Relaxed crystal structures

La4Ga2O9 (P21/c), relaxed in HSE06:
{"group": "P2_1/c", "cell": {"a": 7.962, "b": 11.183, "c": 11.635, "beta": 109.42}, "sites": [["La", "4e", 0.0214, 0.0992, 0.2851], ["La", "4e", 0.1662, 0.6229, 0.573], ["La", "4e", 0.3361, 0.1246, 0.9151], ["La", "4e", 0.4758, 0.586, 0.1936], ["Ga", "4e", 0.1532, 0.1879, 0.6179], ["Ga", "4e", 0.2791, 0.6906, 0.8709], ["O", "4e", 0.0709, 0.0101, 0.8996], ["O", "4e", 0.0668, 0.7481, 0.8843], ["O", "4e", 0.1378, 0.2264, 0.4626], ["O", "4e", 0.2038, 0.0356, 0.6782], ["O", "4e", 0.2677, 0.7211, 0.2337], ["O", "4e", 0.2762, 0.5351, 0.8229], ["O", "4e", 0.2843, 0.2199, 0.2484], ["O", "4e", 0.4243, 0.0015, 0.1044], ["O", "4e", 0.4246, 0.731, 0.0223]]}
